Relaxed crystal structures

Ce6MgN8 (Fm-3m), relaxed in r2SCAN:
{"group": "Fm-3m", "cell": {"a": 9.825}, "sites": [["Mg", "4a", 0, 0, 0], ["Ce", "24d", 0, 0.25, 0.25], ["N", "8c", 0.25, 0.25, 0.25], ["N", "24e", 0.2339, 0, 0]]}

Na2Hf5N6 (R-3m), relaxed in r2SCAN:
{"group": "R-3m", "cell": {"a": 3.222, "c": 58.239}, "sites": [["Hf", "3a", 0, 0, 0], ["N", "6c", 0, 0, 0.3558], ["Hf", "6c", 0, 0, 0.7109], ["N", "6c", 0, 0, 0.067], ["Hf", "6c", 0, 0, 0.4245], ["N", "6c", 0, 0, 0.7752], ["Na", "6c", 0, 0, 0.1379]]}

NaHf2N3 (P63/mmc), relaxed in r2SCAN:
{"group": "P6_3/mmc", "cell": {"a": 3.236, "c": 16.728}, "sites": [["N", "2a", 0, 0, 0], ["Hf", "4f", "1/3", "2/3", 0.085], ["N", "4f", "1/3", "2/3", 0.8569], ["Na", "2b", 0, 0, 0.25]]}

Na4PtHf4N6 (P2/m), relaxed in r2SCAN:
{"group": "P2/m", "cell": {"a": 5.627, "b": 3.226, "c": 12.478, "beta": 97.19}, "sites": [["N", "1a", 0, 0, 0], ["N", "1e", 0.5, 0.5, 0], ["Hf", "2m", 0.3661, 0, 0.1147], ["Hf", "2n", 0.8676, 0.5, 0.1149], ["N", "2m", 0.7215, 0, 0.1934], ["N", "2n", 0.22, 0.5, 0.1931], ["Na", "2m", 0.096, 0, 0.3442], ["Na", "2n", 0.5922, 0.5, 0.3296], ["Pt", "1g", 0.5, 0, 0.5]]}

NaTh2N3 (P63/mmc), relaxed in r2SCAN:
{"group": "P6_3/mmc", "cell": {"a": 3.72, "c": 17.782}, "sites": [["N", "2a", 0, 0, 0], ["Th", "4f", "1/3", "2/3", 0.0892], ["N", "4f", "1/3", "2/3", 0.8559], ["Na", "2b", 0, 0, 0.25]]}

NaY6Zr2N9 (P-6m2), relaxed in r2SCAN:
{"group": "P-6m2", "cell": {"a": 3.394, "c": 25.523}, "sites": [["N", "1a", 0, 0, 0], ["Y", "2h", "1/3", "2/3", 0.0584], ["N", "2i", "2/3", "1/3", 0.1143], ["Y", "2g", 0, 0, 0.1703], ["N", "2h", "1/3", "2/3", 0.2261], ["Y", "2i", "2/3", "1/3", 0.2821], ["N", "2g", 0, 0, 0.3369], ["Zr", "2h", "1/3", "2/3", 0.393], ["N", "2i", "2/3", "1/3", 0.4291], ["Na", "1b", 0, 0, 0.5]]}

NaY6Zr2N9 (R3m), relaxed in r2SCAN:
{"group": "R3m", "cell": {"a": 3.398, "c": 76.725}, "sites": [["N", "3a", 0, 0, 0], ["Y", "3a", 0, 0, 0.685], ["Y", "3a", 0, 0, 0.3145], ["N", "3a", 0, 0, 0.3705], ["N", "3a", 0, 0, 0.6295], ["Y", "3a", 0, 0, 0.0555], ["Y", "3a", 0, 0, 0.944], ["N", "3a", 0, 0, 0.741], ["N", "3a", 0, 0, 0.259], ["Y", "3a", 0, 0, 0.426], ["Y", "3a", 0, 0, 0.5734], ["N", "3a", 0, 0, 0.1112], ["N", "3a", 0, 0, 0.8889], ["Zr", "3a", 0, 0, 0.7962], ["Zr", "3a", 0, 0, 0.2033], ["N", "3a", 0, 0, 0.4752], ["N", "3a", 0, 0, 0.5247], ["Na", "3a", 0, 0, 0.1645]]}

CsNa2Hf6N9 (C2/m), relaxed in r2SCAN:
{"group": "C2/m", "cell": {"a": 16.925, "b": 3.267, "c": 9.034, "beta": 91.6}, "sites": [["Cs", "2a", 0, 0, 0], ["Na", "4i", 0.3272, 0, 1.0082], ["N", "4i", 0.8848, 0, 0.2368], ["N", "4i", 0.218, 0, 0.2249], ["N", "4i", 0.5527, 0, 0.2494], ["Hf", "4i", 0.1103, 0, 0.3447], ["Hf", "4i", 0.4416, 0, 0.3475], ["Hf", "4i", 0.7748, 0, 0.3365], ["N", "2c", 0, 0, 0.5], ["N", "4i", 0.3309, 0, 0.4979]]}

NaCe2Y5Th2N10 (P3m1), relaxed in r2SCAN:
{"group": "P3m1", "cell": {"a": 3.536, "c": 28.99}, "sites": [["Na", "1a", 0, 0, -0.0006], ["N", "1b", "1/3", "2/3", 0.0619], ["Ce", "1c", "2/3", "1/3", 0.0964], ["N", "1a", 0, 0, 0.1523], ["Th", "1b", "1/3", "2/3", 0.2045], ["N", "1a", 0, 0, 0.2582], ["Y", "1c", "2/3", "1/3", 0.3083], ["N", "1b", "1/3", "2/3", 0.3548], ["Y", "1a", 0, 0, 0.4041], ["N", "1c", "2/3", "1/3", 0.4517], ["Y", "1b", "1/3", "2/3", 0.5001], ["N", "1a", 0, 0, 0.5487], ["Y", "1c", "2/3", "1/3", 0.596], ["N", "1b", "1/3", "2/3", 0.6456], ["Y", "1a", 0, 0, 0.6916], ["N", "1c", "2/3", "1/3", 0.7431], ["Th", "1b", "1/3", "2/3", 0.7944], ["N", "1a", 0, 0, 0.8431], ["Ce", "1c", "2/3", "1/3", 0.9019], ["N", "1b", "1/3", "2/3", 0.936]]}

NaLaY6Zr2N10 (P-6m2), relaxed in r2SCAN:
{"group": "P-6m2", "cell": {"a": 3.418, "c": 28.541}, "sites": [["La", "1a", 0, 0, 0], ["N", "2h", "1/3", "2/3", 0.057], ["Y", "2i", "2/3", "1/3", 0.1064], ["N", "2g", 0, 0, 0.1562], ["Y", "2h", "1/3", "2/3", 0.2061], ["N", "2i", "2/3", "1/3", 0.2558], ["Y", "2g", 0, 0, 0.3058], ["N", "2h", "1/3", "2/3", 0.3545], ["Zr", "2i", "2/3", "1/3", 0.4045], ["N", "2g", 0, 0, 0.4365], ["Na", "1d", "1/3", "2/3", 0.5]]}

NaLaGd6Zr2N10 (P-6m2), relaxed in r2SCAN:
{"group": "P-6m2", "cell": {"a": 3.451, "c": 28.859}, "sites": [["La", "1a", 0, 0, 0], ["N", "2h", "1/3", "2/3", 0.0562], ["Gd", "2i", "2/3", "1/3", 0.1061], ["N", "2g", 0, 0, 0.1564], ["Gd", "2h", "1/3", "2/3", 0.2067], ["N", "2i", "2/3", "1/3", 0.2569], ["Gd", "2g", 0, 0, 0.3073], ["N", "2h", "1/3", "2/3", 0.3565], ["Zr", "2i", "2/3", "1/3", 0.4058], ["N", "2g", 0, 0, 0.4369], ["Na", "1d", "1/3", "2/3", 0.5]]}
